Relaxed surfaces of PbGe6Ir8Si2ThSr2 (P4mm)

Miller indices refer to the conventional cell with roughly a = 4.2 Å, c = 21.1 Å. A slab's termination, or an adsorbate's site, needn't be the most stable one. Unless it was free, the lattice is the bulk crystal's, which may come from another functional.

A (001) slab (6 Ge, 8 Ir, 1 Pb, 2 Si, 2 Sr and 1 Th atoms), relaxed in r2SCAN with the first 10 atoms held:
20
Lattice="4.1794 0 0 0 4.1794 0 0 0 35.3429" pbc="T T F"
Si 0 0 12.936
Ir 2.09 0 14.104
Ir 0 2.09 14.104
Ge 2.09 2.09 15.505
Sr 0 0 16.867
Ge 2.09 2.09 18.274
Ir 2.09 0 19.571
Ir 0 2.09 19.571
Ge 0 0 20.854
Sr 2.09 2.09 22.299
Ge 2.09 2.09 7.906
Ir 2.09 0 9.263
Ir 0 2.09 9.263
Si 0 0 10.392
Th 2.09 2.09 11.709
Ge 0 0 23.744
Ir 2.09 0 25.052
Ir 0 2.09 25.052
Ge 2.09 2.09 26.447
Pb 0 0 27.389

A (100) slab (18 Ge, 24 Ir, 3 Pb, 6 Si, 6 Sr and 3 Th atoms), relaxed in r2SCAN with the first 20 atoms held:
60
Lattice="4.1794 0 0 0 21.1603 0 0 0 26.0685" pbc="T T F"
Ge 2.09 1.34 11.989
Ir 0 2.77 11.989
Th 2.09 5.181 11.989
Ir 0 7.635 11.989
Ge 2.09 9.036 11.989
Ge 2.09 11.804 11.989
Ir 0 13.101 11.989
Sr 2.09 15.829 11.989
Ir 0 18.528 11.989
Ge 2.09 19.845 11.989
Ir 2.09 2.77 14.079
Si 0 3.917 14.079
Si 0 6.466 14.079
Ir 2.09 7.635 14.079
Sr 0 10.398 14.079
Ir 2.09 13.101 14.079
Ge 0 14.384 14.079
Ge 0 17.237 14.079
Ir 2.09 18.528 14.079
Pb 0 21.063 14.079
Ge 2.09 18.779 7.091
Ge 2.09 2.185 7.388
Th 2.09 5.376 7.541
Ge 2.09 8.627 7.491
Ge 2.09 12.114 7.469
Sr 2.09 15.584 7.573
Ir 0 3.27 7.855
Ir 0 18.372 7.901
Ir 0 7.545 7.963
Ir 0 13.025 8.02
Pb 0 20.667 9.516
Sr 0 10.346 9.608
Ir 2.09 2.89 9.914
Ir 2.09 7.555 9.949
Ir 2.09 13.15 9.924
Ir 2.09 18.43 9.885
Si 0 3.98 10.005
Si 0 6.442 9.994
Ge 0 14.438 9.966
Ge 0 17.128 9.965
Ir 0 2.741 16.118
Ir 0 7.739 16.084
Ge 2.09 9.082 16.115
Ge 2.09 11.761 16.126
Ge 2.09 1.376 16.228
Ir 0 13.042 16.153
Ir 0 18.44 16.19
Ge 2.09 19.778 16.247
Sr 2.09 15.759 16.282
Th 2.09 5.229 16.368
Ir 2.09 3.007 18.036
Ir 2.09 7.602 18.025
Ir 2.09 13.142 18.077
Ir 2.09 18.308 18.152
Si 0 3.958 18.35
Si 0 6.629 18.351
Sr 0 10.441 18.405
Ge 0 17.055 18.356
Ge 0 14.196 18.525
Pb 0 19.688 19.437

A (113) slab (24 Ge, 32 Ir, 4 Pb, 8 Si, 8 Sr and 4 Th atoms), relaxed in r2SCAN with the first 32 atoms held:
80
Lattice="5.9106 0 0 2.9553 22.9426 0 0 0 26.8039" pbc="T T F"
Ir 4.433 14.233 11.389
Ir 7.388 14.233 11.389
Ge 2.955 18.469 11.562
Sr 5.911 11.173 11.709
Ge 2.955 3.766 11.81
Ir 1.478 8.086 12.018
Ir 4.433 8.086 12.018
Sr 5.911 5.022 12.336
Ge 2.955 12.472 12.254
Ir 1.478 1.903 12.631
Ir 4.433 1.903 12.631
Si 5.911 20.846 12.558
Ge 2.955 6.319 12.88
Th 2.955 22.011 13.046
Ge 5.911 14.878 13.261
Si 2.955 0.253 13.543
Ir 4.433 19.216 13.477
Ir 7.388 19.216 13.477
Pb 2.955 16.001 13.732
Ge 5.911 8.699 13.877
Ir 4.433 13.091 14.115
Ir 7.388 13.091 14.115
Ge 5.911 17.327 14.287
Sr 2.955 10.031 14.435
Ge 5.911 2.624 14.536
Ir 1.478 6.944 14.744
Ir 4.433 6.944 14.744
Ge 5.911 11.33 14.979
Sr 2.955 3.88 15.062
Si 2.955 19.703 15.283
Ir 1.478 0.76 15.357
Ir 4.433 0.76 15.357
Pb 2.955 15.833 6.495
Ge 5.911 17.23 7.873
Ge 5.911 10.979 8.435
Ir 4.467 15.518 8.718
Ir 7.354 15.518 8.718
Sr 2.955 12.46 8.792
Ge 5.911 19.828 8.807
Ge 5.911 4.611 8.913
Sr 2.955 6.22 9.34
Ir 1.519 9.441 9.467
Ir 4.392 9.441 9.467
Ge 5.911 13.684 9.473
Si 2.955 21.993 9.899
Ir 1.465 3.095 10.043
Ir 4.446 3.095 10.043
Ge 5.911 7.608 10.075
Th 2.955 0.413 10.237
Ge 2.955 16.034 10.514
Ir 4.443 20.379 10.744
Ir 7.378 20.379 10.744
Si 5.911 1.41 10.8
Pb 5.911 17.551 10.961
Ge 2.955 9.946 11.294
Ge 5.911 5.096 15.488
Th 5.911 20.871 15.815
Ge 2.955 13.766 16.011
Ir 4.414 18.066 16.113
Ir 7.407 18.066 16.113
Si 2.955 22.019 16.211
Ge 2.955 7.453 16.68
Ir 4.504 12.083 16.82
Ir 7.317 12.083 16.82
Ge 2.955 16.113 16.948
Ge 2.955 1.239 17.344
Ir 1.402 5.669 17.335
Ir 4.509 5.669 17.335
Sr 5.911 8.88 17.417
Ge 2.955 10.624 17.89
Si 5.911 18.518 17.935
Sr 5.911 2.62 18.001
Ir 4.445 22.261 17.983
Ir 7.376 22.261 17.983
Pb 5.911 14.05 18.255
Ge 2.955 4.193 18.397
Ir 4.535 16.801 18.625
Ir 7.287 16.801 18.625
Th 2.955 19.163 18.701
Si 5.911 20.716 18.973

A (001) slab (12 Ge, 16 Ir, 2 Pb, 4 Si, 4 Sr and 2 Th atoms), relaxed in r2SCAN with the first 22 atoms held:
40
Lattice="5.9106 0 0 0 5.9106 0 0 0 36.7803" pbc="T T F"
Th 2.955 0 13.088
Th 0 2.955 13.088
Si 0 0 14.373
Si 2.955 2.955 14.373
Ir 1.478 1.478 15.542
Ir 4.433 1.478 15.542
Ir 1.478 4.433 15.542
Ir 4.433 4.433 15.542
Ge 2.955 0 16.943
Ge 0 2.955 16.943
Sr 0 0 18.305
Sr 2.955 2.955 18.305
Ge 2.955 0 19.711
Ge 0 2.955 19.711
Ir 1.478 1.478 21.008
Ir 4.433 1.478 21.008
Ir 1.478 4.433 21.008
Ir 4.433 4.433 21.008
Ge 0 0 22.292
Ge 2.955 2.955 22.292
Sr 2.955 0 23.736
Sr 0 2.955 23.736
Pb 0 0 8.208
Ge 2.955 0 9.214
Ge 0 2.955 9.214
Ir 1.461 1.461 10.657
Ir 4.45 1.461 10.657
Ir 1.461 4.45 10.657
Ir 4.45 4.45 10.657
Si 0 0 11.839
Si 2.955 2.955 11.785
Ge 2.955 2.955 25.109
Ge 0 0 25.18
Ir 1.491 1.491 26.425
Ir 4.42 1.491 26.425
Ir 1.491 4.42 26.425
Ir 4.42 4.42 26.425
Ge 2.955 0 27.748
Ge 0 2.955 27.748
Pb 2.955 2.955 28.778

A (102) slab (18 Ge, 24 Ir, 3 Pb, 6 Si, 6 Sr and 3 Th atoms), relaxed in r2SCAN with the first 28 atoms held:
60
Lattice="4.1794 0 0 0 22.7514 0 0 0 27.7243" pbc="T T F"
Ir 0 6.333 11.541
Ir 2.09 12.185 11.606
Ir 2.09 1.04 11.697
Ir 0 18 11.656
Si 0 2.108 12.119
Ge 2.09 7.636 12.056
Ge 0 13.378 12.077
Ge 2.09 19.225 12.14
Si 0 4.478 13.055
Ge 2.09 10.211 13.073
Ge 0 16.032 13.125
Ge 2.09 21.695 13.116
Ir 2.09 5.565 13.485
Ir 0 11.417 13.549
Ir 0 0.273 13.641
Ir 2.09 17.232 13.599
Th 2.09 2.515 14.526
Sr 0 8.135 14.5
Pb 0 19.59 14.531
Sr 2.09 13.954 14.552
Ir 0 4.798 15.428
Ir 2.09 10.649 15.493
Ir 0 16.464 15.543
Ir 2.09 22.256 15.584
Ge 2.09 6.101 15.943
Si 0 0.572 16.006
Ge 0 11.843 15.964
Ge 2.09 17.69 16.027
Ir 2.09 2.686 8.074
Si 0 3.7 8.108
Ge 2.09 12.447 8.895
Si 0 6.164 9.035
Pb 0 20.549 8.999
Ge 0 17.68 9.182
Ge 2.09 0.572 9.28
Ir 2.09 6.934 9.727
Ir 0 1.819 9.799
Ir 0 12.634 9.779
Ir 2.09 18.769 9.793
Sr 0 9.597 10.269
Th 2.09 4.163 10.434
Sr 2.09 15.496 10.395
Si 0 2.904 16.814
Ge 2.09 8.629 16.867
Ge 0 14.406 16.921
Ir 2.09 3.927 17.298
Ir 0 9.783 17.402
Ir 0 21.566 17.449
Ir 2.09 15.59 17.457
Ge 2.09 20.38 17.479
Pb 0 17.568 18.48
Th 2.09 0.749 18.579
Sr 2.09 12.196 18.624
Sr 0 6.325 18.715
Ir 0 2.893 19.087
Ir 2.09 9.146 19.208
Ir 0 14.895 19.291
Ge 2.09 3.682 19.942
Ge 0 9.345 20.092
Ge 2.09 14.975 20.194

A (101) slab (18 Ge, 24 Ir, 3 Pb, 6 Si, 6 Sr and 3 Th atoms), relaxed in r2SCAN with the first 22 atoms held:
60
Lattice="4.1794 0 0 0 21.5691 0 0 0 27.6646" pbc="T T F"
Pb 0 19.854 11.654
Ge 2.09 10.365 11.91
Ir 2.09 1.097 12.21
Ir 0 11.638 12.162
Si 0 2.223 12.432
Sr 2.09 14.314 12.69
Si 0 4.724 12.926
Ir 2.09 5.87 13.152
Ir 0 16.962 13.213
Ge 2.09 18.255 13.468
Sr 0 8.581 13.688
Ge 2.09 20.859 13.983
Ir 2.09 11.233 14.212
Ir 0 0.693 14.26
Ge 0 12.492 14.46
Th 2.09 3.058 14.727
Ge 0 15.291 15.013
Ir 0 5.465 15.203
Ir 2.09 16.557 15.263
Ge 2.09 6.84 15.474
Pb 0 19.044 15.754
Ge 2.09 9.556 16.01
Ge 2.09 11.697 7.628
Ir 0 12.612 8.239
Si 0 3.065 8.257
Ir 2.09 2.078 8.389
Sr 2.09 15.27 8.38
Si 0 5.68 8.761
Ge 2.09 18.924 8.979
Sr 0 9.393 9.25
Ir 2.09 6.559 9.272
Ir 0 17.906 9.38
Ge 2.09 0.097 9.813
Ir 0 1.434 10.214
Ir 2.09 12.125 10.152
Th 2.09 3.935 10.439
Ge 0 13.399 10.47
Ge 0 16.065 10.941
Ir 0 6.36 11.199
Ir 2.09 17.304 11.179
Ge 2.09 7.682 11.413
Ir 2.09 0.362 16.278
Ir 0 10.808 16.258
Si 0 1.442 16.454
Si 0 3.867 16.901
Sr 2.09 13.451 16.88
Ir 2.09 4.958 17.204
Ir 0 16.148 17.307
Ge 2.09 17.457 17.64
Sr 0 7.711 18.136
Ir 2.09 10.579 18.166
Ir 0 21.476 18.179
Ge 2.09 20.312 18.483
Ge 0 11.537 18.793
Th 2.09 2.031 18.97
Ir 0 4.247 19.135
Ge 0 14.344 19.143
Ir 2.09 15.613 19.193
Ge 2.09 5.166 19.837
Pb 0 16.666 20.751

A (201) slab (30 Ge, 40 Ir, 5 Pb, 10 Si, 10 Sr and 5 Th atoms), relaxed in r2SCAN with the first 40 atoms held:
100
Lattice="4.1794 0 0 0 42.5265 0 0 0 26.9279" pbc="T T F"
Si 0 27.082 11.445
Ir 0 6.982 11.559
Ir 2.09 28.245 11.559
Ge 2.09 8.376 11.697
Sr 0 30.994 11.831
Ge 2.09 11.131 11.969
Ir 0 12.421 12.097
Ir 2.09 33.685 12.097
Ge 0 34.962 12.223
Sr 2.09 15.136 12.365
Ge 0 37.801 12.503
Ir 0 17.822 12.63
Ir 2.09 39.085 12.63
Ge 2.09 19.133 12.759
Pb 0 41.608 12.879
Ge 2.09 21.776 13.02
Ir 2.09 1.935 13.161
Ir 0 23.198 13.161
Si 0 3.077 13.274
Th 2.09 25.597 13.398
Si 0 5.613 13.524
Ir 2.09 6.776 13.639
Ir 0 28.04 13.639
Ge 2.09 29.434 13.777
Sr 0 9.526 13.911
Ge 2.09 32.189 14.049
Ir 2.09 12.216 14.176
Ir 0 33.479 14.176
Ge 0 13.493 14.302
Sr 2.09 36.194 14.444
Ge 0 16.332 14.583
Ir 2.09 17.616 14.71
Ir 0 38.88 14.71
Ge 2.09 40.191 14.839
Pb 0 20.14 14.959
Ge 2.09 0.307 15.1
Ir 0 1.729 15.24
Ir 2.09 22.993 15.24
Si 0 24.135 15.353
Th 2.09 4.129 15.477
Ge 2.09 11.872 7.6
Ge 2.09 18.561 7.785
Sr 2.09 15.33 7.906
Ir 0 12.86 8.118
Ge 2.09 23.232 8.517
Ir 0 18.096 8.56
Th 2.09 26.414 8.924
Si 0 3.469 9.017
Ir 0 24.281 9.071
Ir 2.09 2.502 9.242
Si 0 6.086 9.232
Ge 2.09 29.685 9.327
Sr 0 9.829 9.395
Ir 0 28.509 9.623
Ge 2.09 32.748 9.637
Ir 2.09 7.041 9.658
Ir 2.09 12.667 10.054
Ge 0 13.966 10.227
Ir 0 33.738 10.173
Sr 2.09 36.702 10.156
Ge 2.09 40.442 10.292
Pb 0 20.199 10.415
Ge 0 16.633 10.478
Ir 2.09 17.933 10.525
Ir 0 39.442 10.751
Ge 2.09 0.705 10.881
Ir 0 2.071 11.141
Th 2.09 4.562 11.105
Ir 2.09 23.548 11.095
Si 0 24.623 11.305
Si 0 26.608 15.49
Ir 0 6.677 15.641
Ir 2.09 27.728 15.682
Ge 2.09 7.994 15.81
Ge 2.09 10.681 16.078
Ir 2.09 33.449 16.082
Ir 0 11.957 16.232
Sr 0 30.591 16.363
Sr 2.09 14.656 16.622
Ge 0 34.474 16.594
Ir 2.09 38.559 16.62
Ge 0 37.293 16.716
Ir 0 17.368 16.796
Ge 2.09 18.701 17.004
Ir 2.09 1.764 17.097
Ir 0 22.775 17.196
Si 0 2.741 17.471
Ir 2.09 6.317 17.544
Ge 2.09 21.661 17.611
Si 0 5.3 17.717
Th 2.09 25.016 17.727
Ir 0 27.227 17.675
Pb 0 39.857 18.004
Sr 0 9.129 18.212
Ir 2.09 11.862 18.156
Ge 2.09 28.221 18.269
Ge 0 12.883 18.688
Ir 2.09 17.011 18.725
Ge 0 15.745 18.79
Pb 0 18.202 20.185

A (112) slab (24 Ge, 32 Ir, 4 Pb, 8 Si, 8 Sr and 4 Th atoms), relaxed in r2SCAN with the first 30 atoms held:
80
Lattice="5.9106 0 0 0 21.9703 0 0 0 26.7351" pbc="T T F"
Th 2.955 3.4 11.419
Sr 0 14.45 11.438
Si 0 4.637 11.765
Ge 2.955 15.807 11.817
Ir 1.478 11.425 12.127
Ir 4.433 11.425 12.127
Ir 1.478 0.68 12.194
Ir 4.433 0.68 12.194
Ge 2.955 7.113 12.456
Ge 0 18.319 12.518
Sr 0 8.424 12.823
Pb 2.955 19.492 12.846
Ge 2.955 9.779 13.201
Ge 0 20.876 13.232
Ir 1.478 5.366 13.503
Ir 4.433 5.366 13.503
Ir 1.478 16.652 13.587
Ir 4.433 16.652 13.587
Si 2.955 1.388 13.926
Ge 0 12.264 13.895
Th 0 2.605 14.266
Sr 2.955 13.655 14.284
Si 2.955 3.842 14.611
Ge 0 15.012 14.663
Ir 1.478 10.63 14.973
Ir 4.433 10.63 14.973
Ir 1.478 21.855 15.04
Ir 4.433 21.855 15.04
Ge 0 6.317 15.303
Ge 2.955 17.524 15.364
Ir 1.53 6.683 7.92
Ir 4.381 6.683 7.92
Pb 0 20.61 8.031
Ge 0 13.825 8.192
Ir 1.643 18.416 8.172
Ir 4.267 18.416 8.172
Si 2.955 2.979 8.283
Sr 2.955 15.335 8.347
Th 0 4.39 8.424
Ge 0 16.733 8.834
Si 2.955 5.297 9.034
Ir 1.461 1.601 9.392
Ir 4.449 1.601 9.392
Ir 1.525 12.45 9.416
Ir 4.386 12.45 9.416
Ge 0 7.809 9.46
Sr 2.955 9.292 9.588
Ge 2.955 19.291 9.936
Ge 0 10.719 10.26
Ge 2.955 21.824 10.336
Ir 1.473 6.157 10.726
Ir 4.438 6.157 10.726
Ir 1.461 17.404 10.744
Ir 4.449 17.404 10.744
Si 0 2.2 11.11
Ge 2.955 13.175 11.179
Sr 2.955 7.618 15.673
Pb 0 18.744 15.832
Ge 0 8.925 15.97
Ge 2.955 20.099 16.13
Ir 1.482 4.572 16.362
Ir 4.428 4.572 16.362
Ir 1.479 15.838 16.449
Ir 4.431 15.838 16.449
Si 0 0.609 16.787
Ge 2.955 11.394 16.824
Th 2.955 1.708 17.096
Si 0 3.018 17.365
Sr 0 12.774 17.421
Ir 1.44 9.684 17.703
Ir 4.471 9.684 17.703
Ge 2.955 14.406 17.684
Ir 1.454 21.028 17.821
Ir 4.456 21.028 17.821
Ge 2.955 5.435 18.157
Ge 0 16.696 18.162
Sr 0 6.799 18.656
Ge 2.955 8.245 18.855
Ge 0 19.493 19.022
Pb 2.955 21.093 20.101

A (117) slab (30 Ge, 40 Ir, 5 Pb, 10 Si, 10 Sr and 5 Th atoms), relaxed in r2SCAN with the first 49 atoms held:
100
Lattice="5.9106 0 0 2.9553 29.5924 0 0 0 29.1579" pbc="T T F"
Si 2.955 28.262 12.036
Sr 5.911 7.435 12.34
Ge 2.955 24.353 12.348
Ir 4.433 26.408 12.291
Ir 7.388 26.408 12.291
Ge 5.911 20.388 12.605
Ir 4.433 18.413 12.74
Ir 7.388 18.413 12.74
Ge 5.911 16.458 12.895
Th 5.911 29.165 12.92
Ge 2.955 12.352 13.014
Ir 1.478 10.401 13.173
Ir 4.433 10.401 13.173
Ge 2.955 8.441 13.323
Ge 5.911 4.395 13.501
Pb 2.955 21.259 13.456
Ir 1.478 2.36 13.578
Ir 4.433 2.36 13.578
Si 5.911 0.492 13.818
Sr 5.911 13.385 14.024
Si 5.911 26.196 14.15
Ir 4.433 24.342 14.404
Ir 7.388 24.342 14.404
Sr 2.955 5.369 14.453
Ge 5.911 22.287 14.461
Ge 2.955 18.323 14.718
Ir 4.433 16.347 14.854
Ir 7.388 16.347 14.854
Ge 2.955 14.392 15.008
Th 2.955 27.099 15.033
Ge 5.911 10.286 15.127
Ir 1.478 8.335 15.286
Ir 4.433 8.335 15.286
Ge 5.911 6.375 15.436
Ge 2.955 2.329 15.614
Pb 5.911 19.193 15.57
Ir 1.478 0.294 15.692
Ir 4.433 0.294 15.692
Si 5.911 28.018 15.931
Sr 2.955 11.319 16.137
Si 2.955 24.13 16.263
Ir 4.433 22.276 16.517
Ir 7.388 22.276 16.517
Sr 5.911 3.303 16.566
Ge 2.955 20.221 16.574
Ge 5.911 16.257 16.832
Ir 1.478 14.281 16.967
Ir 4.433 14.281 16.967
Ge 5.911 12.326 17.122
Si 5.911 2.989 7.826
Ge 2.955 28.789 8.212
Ir 1.452 1.203 8.283
Ir 4.459 1.203 8.283
Th 2.955 4.046 8.686
Ge 5.911 8.386 9.057
Si 5.911 4.733 9.609
Ir 1.462 6.551 9.561
Ir 4.449 6.551 9.561
Si 2.955 0.734 9.995
Sr 2.955 9.719 9.978
Ge 5.911 26.48 10.218
Ir 4.433 28.469 10.197
Ir 7.389 28.469 10.197
Th 5.911 1.736 10.758
Ge 5.911 14.416 10.86
Ge 5.911 10.621 11.173
Ir 1.47 12.575 11.209
Ir 4.441 12.575 11.209
Ge 2.955 6.477 11.435
Ir 1.488 4.376 11.484
Ir 4.423 4.376 11.484
Sr 2.955 15.682 11.611
Pb 5.911 23.638 11.616
Si 2.955 2.539 11.731
Ge 2.955 8.164 17.225
Th 5.911 24.677 17.264
Ge 2.955 4.27 17.443
Ir 1.458 6.251 17.423
Ir 4.452 6.251 17.423
Pb 2.955 16.949 17.623
Ir 4.382 27.621 17.616
Ir 7.439 27.621 17.616
Ge 5.911 0.087 17.739
Si 2.955 25.818 18.021
Sr 5.911 9.141 18.259
Sr 2.955 0.98 18.828
Ge 2.955 10.114 19.045
Ge 2.955 14.085 19.007
Ir 1.479 12.122 19.054
Ir 4.431 12.122 19.054
Ir 1.501 4.054 19.315
Ir 4.41 4.054 19.315
Ge 5.911 5.989 19.427
Ge 5.911 2.243 19.711
Pb 5.911 14.684 19.765
Sr 2.955 6.83 20.602
Ir 1.513 9.848 20.907
Ir 4.397 9.848 20.907
Ge 5.911 11.746 21.033
Ge 5.911 8.058 21.358

A (113) slab (24 Ge, 32 Ir, 4 Pb, 8 Si, 8 Sr and 4 Th atoms), relaxed in r2SCAN with the first 32 atoms held:
80
Lattice="5.9106 0 0 2.9553 22.9426 0 0 0 26.8448" pbc="T T F"
Ir 1.478 0.841 11.455
Ir 4.433 0.841 11.455
Si 2.955 4.822 11.521
Pb 2.955 20.569 11.71
Ge 5.911 13.267 11.855
Ir 4.433 17.659 12.093
Ir 7.388 17.659 12.093
Ge 5.911 21.895 12.266
Sr 2.955 14.599 12.413
Ge 5.911 7.192 12.514
Ir 4.433 11.512 12.722
Ir 7.388 11.512 12.722
Sr 2.955 8.448 13.04
Ge 5.911 15.898 12.957
Si 5.911 1.329 13.261
Ir 1.478 5.329 13.335
Ir 4.433 5.329 13.335
Ge 5.911 9.745 13.583
Th 2.955 2.494 13.75
Ge 2.955 18.304 13.965
Si 5.911 3.68 14.246
Ir 4.433 22.642 14.181
Ir 7.388 22.642 14.181
Pb 5.911 19.427 14.436
Ge 2.955 12.125 14.581
Ir 4.433 16.517 14.819
Ir 7.388 16.517 14.819
Ge 2.955 20.753 14.991
Sr 5.911 13.457 15.139
Ge 2.955 6.05 15.239
Ir 1.478 10.37 15.447
Ir 4.433 10.37 15.447
Pb 5.911 19.181 7.179
Si 5.911 3.682 7.809
Ir 1.426 7.376 7.952
Ir 4.485 7.376 7.952
Th 2.955 5.048 8.171
Ge 2.955 20.61 8.448
Ir 1.463 2.192 8.832
Ir 4.448 2.192 8.832
Si 5.911 5.859 8.882
Ge 2.955 14.391 9.062
Ir 4.4 18.951 9.412
Ir 7.421 18.951 9.412
Ge 5.911 0.256 9.476
Sr 5.911 15.847 9.5
Ge 2.955 8.254 9.642
Sr 5.911 9.738 9.873
Ir 4.432 12.821 10.083
Ir 7.389 12.821 10.083
Ge 2.955 17.109 10.158
Si 2.955 2.487 10.596
Ir 1.481 6.456 10.676
Ir 4.429 6.456 10.676
Ge 2.955 11.006 10.783
Th 5.911 3.595 10.974
Ge 5.911 19.477 11.21
Ge 2.955 14.638 15.589
Sr 5.911 7.291 15.773
Si 2.955 0.34 15.953
Ir 1.47 4.221 16.06
Ir 4.441 4.221 16.06
Ge 2.955 8.55 16.227
Th 5.911 1.346 16.733
Ge 5.911 16.872 16.774
Ir 4.329 21.785 16.835
Ir 7.492 21.785 16.835
Si 2.955 2.57 16.913
Ge 5.911 10.865 17.389
Ir 4.413 15.074 17.435
Ir 7.409 15.074 17.435
Pb 2.955 17.674 17.415
Ge 5.911 4.772 17.991
Ir 1.504 9.046 18.04
Ir 4.407 9.046 18.04
Sr 2.955 12.091 18.177
Ge 5.911 13.507 18.445
Ge 5.911 21.376 18.543
Sr 2.955 6.051 18.65
Ge 5.911 7.446 18.98

A (201) slab (30 Ge, 40 Ir, 5 Pb, 10 Si, 10 Sr and 5 Th atoms), relaxed in r2SCAN with the first 40 atoms held:
100
Lattice="4.1794 0 0 0 42.5265 0 0 0 26.5323" pbc="T T F"
Ge 2.09 8.376 11.302
Sr 0 30.994 11.435
Ge 2.09 11.131 11.574
Ir 0 12.421 11.701
Ir 2.09 33.685 11.701
Ge 0 34.962 11.827
Sr 2.09 15.136 11.969
Ge 0 37.801 12.108
Ir 0 17.822 12.234
Ir 2.09 39.085 12.234
Ge 2.09 19.133 12.364
Pb 0 41.608 12.484
Ge 2.09 21.776 12.625
Ir 2.09 1.935 12.765
Ir 0 23.198 12.765
Si 0 3.077 12.878
Th 2.09 25.597 13.002
Si 0 5.613 13.129
Ir 2.09 6.776 13.243
Ir 0 28.04 13.243
Ge 2.09 29.434 13.381
Sr 0 9.526 13.515
Ge 2.09 32.189 13.653
Ir 2.09 12.216 13.781
Ir 0 33.479 13.781
Ge 0 13.493 13.907
Sr 2.09 36.194 14.049
Ge 0 16.332 14.187
Ir 2.09 17.616 14.314
Ir 0 38.88 14.314
Ge 2.09 40.191 14.443
Pb 0 20.14 14.563
Ge 2.09 0.307 14.704
Ir 0 1.729 14.845
Ir 2.09 22.993 14.845
Si 0 24.135 14.958
Th 2.09 4.129 15.082
Si 0 26.671 15.208
Ir 0 6.571 15.323
Ir 2.09 27.834 15.323
Ge 2.09 19.174 7.725
Sr 2.09 15.832 7.9
Ge 2.09 23.153 7.92
Ir 0 18.546 8.458
Si 0 3.501 8.629
Ir 0 24.084 8.669
Th 2.09 26.298 8.681
Ir 2.09 2.54 8.858
Si 0 6.137 8.877
Ge 2.09 29.588 8.945
Sr 0 10.045 9.247
Ir 2.09 7.087 9.271
Ir 0 28.439 9.278
Ge 2.09 32.745 9.252
Ge 0 13.784 9.465
Ir 2.09 12.757 9.776
Ir 0 33.741 9.778
Sr 2.09 36.744 9.76
Pb 0 21.256 9.91
Ge 2.09 40.456 9.901
Ge 0 16.711 10.088
Ir 2.09 17.96 10.184
Ir 0 39.45 10.357
Ge 2.09 0.72 10.479
Ir 0 2.084 10.742
Th 2.09 4.582 10.718
Ir 2.09 23.444 10.663
Si 0 24.607 10.886
Si 0 27.062 11.137
Ir 0 7.055 11.235
Ir 2.09 28.175 11.218
Ge 2.09 7.93 15.445
Ge 2.09 10.671 15.683
Ir 0 11.954 15.836
Ir 2.09 33.351 15.822
Sr 0 30.38 16.018
Ge 0 34.634 15.973
Sr 2.09 14.657 16.224
Ir 2.09 38.568 16.227
Ge 0 37.317 16.315
Ir 0 17.386 16.397
Ge 2.09 18.719 16.606
Ir 2.09 1.735 16.707
Ir 0 22.734 16.782
Si 0 2.706 17.093
Ir 2.09 6.27 17.205
Ge 2.09 21.598 17.185
Si 0 5.23 17.387
Th 2.09 24.928 17.37
Ir 0 27.166 17.387
Ir 0 32.86 17.586
Pb 0 39.88 17.599
Sr 0 9.13 17.822
Ir 2.09 11.861 17.758
Ge 2.09 28.147 17.973
Ge 0 12.887 18.285
Ir 2.09 17.016 18.319
Ge 2.09 32.314 18.332
Ge 0 15.752 18.391
Pb 0 18.214 19.777
